Relaxed structures: P-4m2 InGaSb2(100) [zincblende (110)] on R-3 ScCl3(0001)

5 cells of InGaSb2(100) on 4 of ScCl3(0001), with [001] along [1-210]; the film is strained by −0.6% and −1.1% in the plane and +0.6% along its normal. The learned potential PET-MAD placed the film on the substrate, for up to three pairs of terminations. DFT then relaxed up to 6 Å on each side of the interface, with the rest of the substrate held and the rest of the film rigid, and the same atoms of each slab alone.

The interface (96 Cl, 25 Ga, 25 In, 50 Sb and 32 Sc atoms), relaxed in r2SCAN+rVV10:
228
Lattice="6.3481 0 0 0 21.9905 0 0 0 57.6" pbc="T T F"
Cl 4.307 0.133 6.599
Cl 1.132 1.699 6.599
Cl 4.08 3.666 6.6
Cl 1.133 5.631 6.599
Cl 4.306 7.197 6.599
Cl 0.906 9.164 6.6
Cl 4.307 11.129 6.599
Cl 1.132 12.695 6.599
Cl 4.08 14.662 6.6
Cl 1.133 16.626 6.599
Cl 4.306 18.192 6.599
Cl 0.906 20.159 6.6
Sc 6.345 0.001 8.017
Sc 3.171 1.834 8.017
Sc 3.171 5.498 8.017
Sc 6.345 7.332 8.017
Sc 6.345 10.996 8.017
Sc 3.171 12.83 8.017
Sc 3.171 16.494 8.017
Sc 6.345 18.327 8.017
Cl 2.043 0.128 9.428
Cl 5.213 1.708 9.431
Cl 2.257 3.662 9.429
Cl 5.218 5.625 9.428
Cl 2.039 7.205 9.431
Cl 5.431 9.159 9.429
Cl 2.043 11.123 9.428
Cl 5.213 12.703 9.431
Cl 2.257 14.657 9.429
Cl 5.218 16.62 9.428
Cl 2.039 18.2 9.431
Cl 5.431 20.155 9.429
Cl 0.92 1.835 12.499
Cl 4.303 3.783 12.499
Cl 1.125 5.378 12.499
Cl 4.094 7.332 12.499
Cl 1.128 9.281 12.499
Cl 4.299 10.875 12.499
Cl 0.92 12.83 12.499
Cl 4.303 14.779 12.499
Cl 1.125 16.373 12.499
Cl 4.094 18.327 12.499
Cl 1.128 20.276 12.499
Cl 4.299 21.87 12.499
Sc 0 0 13.912
Sc 0 3.665 13.913
Sc 3.174 5.498 13.912
Sc 3.174 9.163 13.913
Sc 0 10.995 13.912
Sc 0 14.66 13.913
Sc 3.174 16.493 13.912
Sc 3.174 20.158 13.913
Cl 5.428 1.831 15.327
Cl 2.049 3.785 15.327
Cl 5.22 5.379 15.327
Cl 2.254 7.328 15.327
Cl 5.223 9.283 15.327
Cl 2.046 10.877 15.327
Cl 5.428 12.826 15.327
Cl 2.049 14.78 15.327
Cl 5.22 16.375 15.327
Cl 2.254 18.323 15.327
Cl 5.223 20.278 15.327
Cl 2.046 21.872 15.327
Cl 4.094 0.002 18.368
Cl 1.128 1.951 18.368
Cl 4.299 3.545 18.368
Cl 0.92 5.5 18.368
Cl 4.303 7.448 18.368
Cl 1.125 9.043 18.368
Cl 4.094 10.997 18.368
Cl 1.128 12.946 18.368
Cl 4.299 14.54 18.368
Cl 0.92 16.495 18.368
Cl 4.303 18.444 18.368
Cl 1.125 20.038 18.368
Sc 3.174 1.833 19.783
Sc 0 3.665 19.782
Sc 0 7.33 19.783
Sc 3.174 9.163 19.782
Sc 3.174 12.828 19.783
Sc 0 14.66 19.782
Sc 0 18.325 19.783
Sc 3.174 20.158 19.782
Cl 2.254 -0.002 21.196
Cl 5.223 1.953 21.196
Cl 2.046 3.547 21.196
Cl 5.428 5.496 21.196
Cl 2.049 7.45 21.196
Cl 5.22 9.044 21.196
Cl 2.254 10.993 21.196
Cl 5.223 12.948 21.196
Cl 2.046 14.542 21.196
Cl 5.428 16.491 21.196
Cl 2.049 18.446 21.196
Cl 5.22 20.04 21.196
Cl 4.265 0.123 24.24
Cl 4.101 3.64 24.237
Cl 1.161 5.608 24.235
Cl 4.348 7.2 24.218
Cl 0.933 9.158 24.218
Cl 4.35 11.113 24.216
Cl 1.157 12.705 24.235
Cl 4.096 14.678 24.238
Cl 4.258 18.188 24.239
Cl 1.089 1.719 24.261
Cl 1.089 16.591 24.264
Cl 0.903 20.154 24.263
Sc 3.219 5.498 25.629
Sc 0.036 7.327 25.642
Sc 0.035 10.988 25.642
Sc 3.218 12.816 25.627
Sc 3.143 1.832 25.658
Sc 3.14 16.482 25.664
Sc 6.301 18.319 25.653
Sc 6.304 21.986 25.659
Cl 2.113 7.237 27.01
Cl 2.114 11.075 27.009
Cl 5.351 20.151 27.026
Cl 1.989 0.149 27.097
Cl 5.158 1.666 27.096
Cl 2.292 3.696 27.077
Cl 5.253 5.622 27.058
Cl 5.494 9.157 27.075
Cl 5.25 12.693 27.055
Cl 2.291 14.615 27.082
Cl 5.159 16.648 27.093
Cl 1.985 18.168 27.096
Sb 0.695 2.623 30.352
Sb 0.681 7.017 30.37
Sb 0.685 11.413 30.372
Sb 0.699 15.809 30.357
Sb 0.709 20.213 30.378
In 2.225 0.43 31.066
In 2.218 4.821 31.06
In 2.214 9.214 31.065
In 2.221 13.61 31.062
In 2.225 18.006 31.069
Sb 4.381 0.426 32.804
Ga 5.891 2.623 32.751
Sb 4.375 4.82 32.8
Ga 5.884 7.019 32.767
Sb 4.374 9.219 32.802
Ga 5.883 11.419 32.767
Sb 4.377 13.619 32.803
Ga 5.891 15.816 32.753
Sb 4.382 18.014 32.805
Ga 5.889 20.215 32.764
In 2.662 0.428 35.039
Sb 0.935 2.625 35.038
In 2.662 4.821 35.039
Sb 0.937 7.021 35.044
In 2.661 9.222 35.04
Sb 0.937 11.421 35.044
In 2.662 13.621 35.039
Sb 0.936 15.819 35.039
In 2.663 18.017 35.039
Sb 0.939 20.217 35.044
Sb 4.341 0.425 37.277
Ga 5.83 2.624 37.276
Sb 4.341 4.823 37.277
Ga 5.83 7.022 37.276
Sb 4.341 9.221 37.277
Ga 5.83 11.42 37.276
Sb 4.341 13.62 37.277
Ga 5.83 15.818 37.276
Sb 4.341 18.018 37.277
Ga 5.83 20.216 37.276
In 2.661 0.425 39.513
Sb 0.946 2.626 39.511
In 2.661 4.823 39.513
Sb 0.946 7.024 39.511
In 2.661 9.221 39.513
Sb 0.946 11.422 39.511
In 2.661 13.619 39.513
Sb 0.946 15.82 39.511
In 2.661 18.017 39.513
Sb 0.946 20.218 39.511
Sb 4.341 0.425 41.748
Ga 5.83 2.624 41.747
Sb 4.341 4.823 41.748
Ga 5.83 7.022 41.747
Sb 4.341 9.221 41.748
Ga 5.83 11.42 41.747
Sb 4.341 13.62 41.748
Ga 5.83 15.818 41.747
Sb 4.341 18.018 41.748
Ga 5.83 20.216 41.747
In 2.661 0.425 43.984
Sb 0.946 2.626 43.982
In 2.661 4.823 43.984
Sb 0.946 7.024 43.982
In 2.661 9.221 43.984
Sb 0.946 11.422 43.982
In 2.661 13.619 43.984
Sb 0.946 15.82 43.982
In 2.661 18.017 43.984
Sb 0.946 20.218 43.982
Sb 4.341 0.425 46.219
Ga 5.83 2.624 46.218
Sb 4.341 4.823 46.219
Ga 5.83 7.022 46.218
Sb 4.341 9.221 46.219
Ga 5.83 11.42 46.218
Sb 4.341 13.62 46.219
Ga 5.83 15.818 46.218
Sb 4.341 18.018 46.219
Ga 5.83 20.216 46.218
Sb 0.996 2.622 48.394
Sb 0.996 7.02 48.394
Sb 0.996 11.418 48.394
Sb 0.996 15.816 48.394
Sb 0.996 20.214 48.394
In 2.739 0.424 48.562
In 2.739 4.822 48.562
In 2.739 9.22 48.562
In 2.739 13.619 48.562
In 2.739 18.017 48.562
Ga 5.389 2.621 50.144
Ga 5.389 7.019 50.144
Ga 5.389 11.417 50.144
Ga 5.389 15.815 50.144
Ga 5.389 20.213 50.144
Sb 4.191 0.421 51.011
Sb 4.191 4.819 51.011
Sb 4.191 9.217 51.011
Sb 4.191 13.616 51.011
Sb 4.191 18.014 51.011

The strained slab of P-4m2 InGaSb2(100) [zincblende (110)] alone (25 Ga, 25 In and 50 Sb atoms), relaxed in r2SCAN+rVV10:
100
Lattice="6.3481 0 0 0 21.9905 0 0 0 34.56" pbc="T T F"
Sb 0.692 11.417 6.948
Sb 0.693 15.815 6.949
Sb 0.694 2.62 6.951
Sb 0.694 7.018 6.951
Sb 0.693 20.212 6.95
In 2.182 0.422 7.709
In 2.182 4.82 7.708
In 2.181 9.219 7.706
In 2.182 13.617 7.706
In 2.183 18.015 7.707
Ga 5.865 2.623 9.349
Ga 5.863 7.021 9.348
Ga 5.862 11.42 9.346
Ga 5.863 15.817 9.347
Ga 5.863 20.216 9.348
Sb 4.364 0.426 9.418
Sb 4.363 4.822 9.418
Sb 4.364 9.221 9.417
Sb 4.363 13.619 9.415
Sb 4.364 18.017 9.416
Sb 0.924 2.628 11.639
Sb 0.923 7.027 11.639
In 2.649 9.225 11.649
Sb 0.921 11.423 11.638
In 2.648 13.621 11.649
Sb 0.921 15.82 11.638
Sb 0.922 20.219 11.639
In 2.649 0.428 11.65
In 2.649 4.826 11.651
In 2.65 18.021 11.65
Sb 4.332 0.424 13.878
Ga 5.821 2.623 13.877
Sb 4.332 4.822 13.878
Ga 5.821 7.021 13.877
Sb 4.332 9.22 13.878
Ga 5.821 11.419 13.877
Sb 4.332 13.618 13.878
Ga 5.821 15.817 13.877
Sb 4.332 18.017 13.878
Ga 5.821 20.215 13.877
In 2.652 0.424 16.114
Sb 0.937 2.624 16.112
In 2.652 4.822 16.114
Sb 0.937 7.022 16.112
In 2.652 9.22 16.114
Sb 0.937 11.421 16.112
In 2.652 13.618 16.114
Sb 0.937 15.819 16.112
In 2.652 18.016 16.114
Sb 0.937 20.217 16.112
Sb 4.332 0.424 18.349
Ga 5.821 2.623 18.348
Sb 4.332 4.822 18.349
Ga 5.821 7.021 18.348
Sb 4.332 9.22 18.349
Ga 5.821 11.419 18.348
Sb 4.332 13.618 18.349
Ga 5.821 15.817 18.348
Sb 4.332 18.017 18.349
Ga 5.821 20.215 18.348
In 2.652 0.424 20.585
Sb 0.937 2.624 20.583
In 2.652 4.822 20.585
Sb 0.937 7.022 20.583
In 2.652 9.22 20.585
Sb 0.937 11.421 20.583
In 2.652 13.618 20.585
Sb 0.937 15.819 20.583
In 2.652 18.016 20.585
Sb 0.937 20.217 20.583
Sb 4.332 0.424 22.82
Ga 5.821 2.623 22.819
Sb 4.332 4.822 22.82
Ga 5.821 7.021 22.819
Sb 4.332 9.22 22.82
Ga 5.821 11.419 22.819
Sb 4.332 13.618 22.82
Ga 5.821 15.817 22.819
Sb 4.332 18.017 22.82
Ga 5.821 20.215 22.819
Sb 0.987 2.62 24.995
Sb 0.987 7.019 24.995
Sb 0.987 11.417 24.995
Sb 0.987 15.815 24.995
Sb 0.987 20.213 24.995
In 2.73 0.423 25.163
In 2.73 4.821 25.163
In 2.73 9.219 25.163
In 2.73 13.617 25.163
In 2.73 18.016 25.163
Ga 5.38 2.619 26.745
Ga 5.38 7.018 26.745
Ga 5.38 11.416 26.745
Ga 5.38 15.814 26.745
Ga 5.38 20.212 26.745
Sb 4.182 0.42 27.612
Sb 4.182 4.818 27.612
Sb 4.182 9.216 27.612
Sb 4.182 13.614 27.612
Sb 4.182 18.012 27.612

The interface (96 Cl, 25 Ga, 25 In, 50 Sb and 32 Sc atoms), relaxed in r2SCAN+rVV10:
228
Lattice="6.3481 0 0 0 21.9905 0 0 0 57.6" pbc="T T F"
Cl 4.307 0.133 6.553
Cl 1.132 1.699 6.553
Cl 4.08 3.666 6.554
Cl 1.133 5.631 6.553
Cl 4.306 7.197 6.553
Cl 0.906 9.164 6.554
Cl 4.307 11.129 6.553
Cl 1.132 12.695 6.553
Cl 4.08 14.662 6.554
Cl 1.133 16.626 6.553
Cl 4.306 18.192 6.553
Cl 0.906 20.159 6.554
Sc 6.345 0.001 7.971
Sc 3.171 1.834 7.972
Sc 3.171 5.498 7.971
Sc 6.345 7.332 7.972
Sc 6.345 10.996 7.971
Sc 3.171 12.83 7.972
Sc 3.171 16.494 7.971
Sc 6.345 18.327 7.972
Cl 2.043 0.128 9.382
Cl 5.213 1.708 9.385
Cl 2.257 3.662 9.383
Cl 5.218 5.625 9.382
Cl 2.039 7.205 9.385
Cl 5.431 9.159 9.383
Cl 2.043 11.123 9.382
Cl 5.213 12.703 9.385
Cl 2.257 14.657 9.383
Cl 5.218 16.62 9.382
Cl 2.039 18.2 9.385
Cl 5.431 20.155 9.383
Cl 0.92 1.835 12.453
Cl 4.303 3.783 12.453
Cl 1.125 5.378 12.453
Cl 4.094 7.332 12.453
Cl 1.128 9.281 12.453
Cl 4.299 10.875 12.453
Cl 0.92 12.83 12.453
Cl 4.303 14.779 12.453
Cl 1.125 16.373 12.453
Cl 4.094 18.327 12.453
Cl 1.128 20.276 12.453
Cl 4.299 21.87 12.453
Sc 0 0 13.866
Sc 0 3.665 13.867
Sc 3.174 5.498 13.866
Sc 3.174 9.163 13.867
Sc 0 10.995 13.866
Sc 0 14.66 13.867
Sc 3.174 16.493 13.866
Sc 3.174 20.158 13.867
Cl 5.428 1.831 15.281
Cl 2.049 3.785 15.281
Cl 5.22 5.379 15.281
Cl 2.254 7.328 15.281
Cl 5.223 9.283 15.281
Cl 2.046 10.877 15.281
Cl 5.428 12.826 15.281
Cl 2.049 14.78 15.281
Cl 5.22 16.375 15.281
Cl 2.254 18.323 15.281
Cl 5.223 20.278 15.281
Cl 2.046 21.872 15.281
Cl 4.094 0.002 18.322
Cl 1.128 1.951 18.322
Cl 4.299 3.545 18.322
Cl 0.92 5.5 18.322
Cl 4.303 7.448 18.322
Cl 1.125 9.043 18.322
Cl 4.094 10.997 18.322
Cl 1.128 12.946 18.322
Cl 4.299 14.54 18.322
Cl 0.92 16.495 18.322
Cl 4.303 18.444 18.322
Cl 1.125 20.038 18.322
Sc 3.174 1.833 19.737
Sc 0 3.665 19.736
Sc 0 7.33 19.737
Sc 3.174 9.163 19.736
Sc 3.174 12.828 19.737
Sc 0 14.66 19.736
Sc 0 18.325 19.737
Sc 3.174 20.158 19.736
Cl 2.254 -0.002 21.15
Cl 5.223 1.953 21.15
Cl 2.046 3.547 21.15
Cl 5.428 5.496 21.15
Cl 2.049 7.45 21.15
Cl 5.22 9.044 21.15
Cl 2.254 10.993 21.15
Cl 5.223 12.948 21.15
Cl 2.046 14.542 21.15
Cl 5.428 16.491 21.15
Cl 2.049 18.446 21.15
Cl 5.22 20.04 21.15
Cl 4.292 0.126 24.203
Cl 1.121 1.713 24.207
Cl 4.08 3.667 24.216
Cl 1.136 5.621 24.218
Cl 4.3 7.203 24.223
Cl 0.887 9.175 24.216
Cl 4.239 11.095 24.211
Cl 1.056 12.685 24.175
Cl 4.049 14.66 24.186
Cl 1.051 16.627 24.166
Cl 4.231 18.22 24.189
Cl 0.872 20.148 24.196
Sc 3.163 1.829 25.622
Sc 3.174 5.495 25.639
Sc 0.005 7.331 25.626
Sc 6.285 10.999 25.623
Sc 3.101 12.832 25.586
Sc 3.096 16.494 25.575
Sc 6.276 18.323 25.603
Sc 6.34 21.988 25.612
Cl 2.133 14.667 26.938
Cl 2.036 0.103 27.013
Cl 5.223 1.711 27.023
Cl 5.237 5.611 27.032
Cl 2.044 7.212 27.042
Cl 1.961 11.172 27.039
Cl 5.123 12.691 27.042
Cl 5.118 16.634 27.031
Cl 1.956 18.167 27.01
Cl 5.417 20.168 27.045
Cl 2.276 3.656 27.058
Cl 5.433 9.149 27.06
Sb 3.504 1.289 30.383
Sb 3.499 5.676 30.382
Sb 3.514 10.069 30.36
Sb 3.518 14.475 30.387
Sb 3.521 18.884 30.367
Ga 4.701 7.873 31.247
Ga 4.705 12.268 31.248
Ga 4.7 3.483 31.256
Ga 4.705 16.681 31.252
Ga 4.705 21.082 31.25
In 2.026 1.288 32.806
In 2.023 5.684 32.807
In 2.033 10.079 32.789
In 2.024 14.479 32.803
In 2.032 18.881 32.791
Sb 0.297 3.485 33.026
Sb 0.298 7.884 33.02
Sb 0.302 12.274 33.021
Sb 0.304 16.683 33.022
Sb 0.301 21.078 33.023
Sb 3.636 1.285 35.138
Sb 3.636 5.685 35.138
Sb 3.633 10.08 35.133
Sb 3.637 14.479 35.136
Sb 3.634 18.878 35.133
Ga 5.133 3.485 35.224
Ga 5.135 7.884 35.221
Ga 5.136 12.278 35.22
Ga 5.136 16.68 35.22
Ga 5.135 21.075 35.221
In 1.988 1.284 37.418
Sb 0.273 3.485 37.416
In 1.988 5.682 37.418
Sb 0.273 7.883 37.416
In 1.988 10.08 37.418
Sb 0.273 12.281 37.416
In 1.988 14.478 37.418
Sb 0.273 16.679 37.416
In 1.988 18.876 37.418
Sb 0.273 21.077 37.416
Sb 3.668 1.284 39.653
Ga 5.157 3.483 39.651
Sb 3.668 5.682 39.653
Ga 5.157 7.881 39.651
Sb 3.668 10.081 39.653
Ga 5.157 12.279 39.651
Sb 3.668 14.479 39.653
Ga 5.157 16.677 39.651
Sb 3.668 18.877 39.653
Ga 5.157 21.075 39.651
In 1.988 1.284 41.889
Sb 0.273 3.485 41.887
In 1.988 5.682 41.889
Sb 0.273 7.883 41.887
In 1.988 10.08 41.889
Sb 0.273 12.281 41.887
In 1.988 14.478 41.889
Sb 0.273 16.679 41.887
In 1.988 18.876 41.889
Sb 0.273 21.077 41.887
Sb 3.668 1.284 44.124
Ga 5.157 3.483 44.123
Sb 3.668 5.682 44.124
Ga 5.157 7.881 44.123
Sb 3.668 10.081 44.124
Ga 5.157 12.279 44.123
Sb 3.668 14.479 44.124
Ga 5.157 16.677 44.123
Sb 3.668 18.877 44.124
Ga 5.157 21.075 44.123
In 1.988 1.284 46.36
Sb 0.273 3.485 46.358
In 1.988 5.682 46.36
Sb 0.273 7.883 46.358
In 1.988 10.08 46.36
Sb 0.273 12.281 46.358
In 1.988 14.478 46.36
Sb 0.273 16.679 46.358
In 1.988 18.876 46.36
Sb 0.273 21.077 46.358
Sb 3.713 1.282 48.588
Sb 3.713 5.68 48.588
Sb 3.713 10.078 48.588
Sb 3.713 14.476 48.588
Sb 3.713 18.875 48.588
Ga 5.216 3.481 48.65
Ga 5.216 7.88 48.65
Ga 5.216 12.278 48.65
Ga 5.216 16.676 48.65
Ga 5.216 21.074 48.65
In 1.532 1.281 50.298
In 1.532 5.679 50.298
In 1.532 10.077 50.298
In 1.532 14.476 50.298
In 1.532 18.874 50.298
Sb 0.043 3.479 51.053
Sb 0.043 7.877 51.053
Sb 0.043 12.275 51.053
Sb 0.043 16.674 51.053
Sb 0.043 21.072 51.053

The strained slab of P-4m2 InGaSb2(100) [zincblende (110)] alone (25 Ga, 25 In and 50 Sb atoms), relaxed in r2SCAN+rVV10:
100
Lattice="6.3481 0 0 0 21.9905 0 0 0 34.56" pbc="T T F"
Sb 3.49 1.287 6.936
Sb 3.49 5.686 6.935
Sb 3.489 10.083 6.933
Sb 3.488 14.48 6.933
Sb 3.489 18.878 6.935
Ga 4.677 3.486 7.822
Ga 4.678 7.885 7.822
Ga 4.677 12.282 7.821
Ga 4.676 16.678 7.821
Ga 4.677 21.077 7.822
In 2.01 1.288 9.367
In 2.011 5.687 9.366
In 2.01 10.085 9.365
In 2.01 14.482 9.365
In 2.009 18.88 9.366
Sb 0.282 3.488 9.591
Sb 0.282 7.886 9.591
Sb 0.281 12.283 9.59
Sb 0.281 16.681 9.591
Sb 0.281 21.08 9.591
Sb 3.623 1.288 11.703
Sb 3.622 5.686 11.703
Sb 3.622 10.084 11.702
Sb 3.622 14.482 11.702
Sb 3.622 18.88 11.702
Ga 5.122 3.487 11.792
Ga 5.122 7.885 11.792
Ga 5.122 12.283 11.792
Ga 5.122 16.681 11.792
Ga 5.122 21.079 11.792
In 1.976 1.287 13.986
Sb 0.262 3.488 13.984
In 1.976 5.685 13.986
Sb 0.262 7.886 13.984
In 1.976 10.083 13.986
Sb 0.262 12.284 13.984
In 1.976 14.481 13.986
Sb 0.262 16.682 13.984
In 1.976 18.879 13.986
Sb 0.262 21.08 13.984
Sb 3.656 1.288 16.221
Ga 5.146 3.486 16.22
Sb 3.656 5.686 16.221
Ga 5.146 7.884 16.22
Sb 3.656 10.084 16.221
Ga 5.146 12.282 16.22
Sb 3.656 14.482 16.221
Ga 5.146 16.68 16.22
Sb 3.656 18.88 16.221
Ga 5.146 21.078 16.22
In 1.976 1.287 18.457
Sb 0.262 3.488 18.455
In 1.976 5.685 18.457
Sb 0.262 7.886 18.455
In 1.976 10.083 18.457
Sb 0.262 12.284 18.455
In 1.976 14.481 18.457
Sb 0.262 16.682 18.455
In 1.976 18.879 18.457
Sb 0.262 21.08 18.455
Sb 3.656 1.288 20.692
Ga 5.146 3.486 20.691
Sb 3.656 5.686 20.692
Ga 5.146 7.884 20.691
Sb 3.656 10.084 20.692
Ga 5.146 12.282 20.691
Sb 3.656 14.482 20.692
Ga 5.146 16.68 20.691
Sb 3.656 18.88 20.692
Ga 5.146 21.078 20.691
In 1.976 1.287 22.928
Sb 0.262 3.488 22.926
In 1.976 5.685 22.928
Sb 0.262 7.886 22.926
In 1.976 10.083 22.928
Sb 0.262 12.284 22.926
In 1.976 14.481 22.928
Sb 0.262 16.682 22.926
In 1.976 18.879 22.928
Sb 0.262 21.08 22.926
Sb 3.701 1.285 25.156
Ga 5.204 3.485 25.219
Sb 3.701 5.683 25.156
Ga 5.204 7.883 25.219
Sb 3.701 10.082 25.156
Ga 5.204 12.281 25.219
Sb 3.701 14.48 25.156
Ga 5.204 16.679 25.219
Sb 3.701 18.878 25.156
Ga 5.204 21.077 25.219
In 1.521 1.284 26.866
In 1.521 5.682 26.866
In 1.521 10.081 26.866
In 1.521 14.479 26.866
In 1.521 18.877 26.866
Sb 0.031 3.482 27.621
Sb 0.031 7.88 27.621
Sb 0.031 12.279 27.621
Sb 0.031 16.677 27.621
Sb 0.031 21.075 27.621
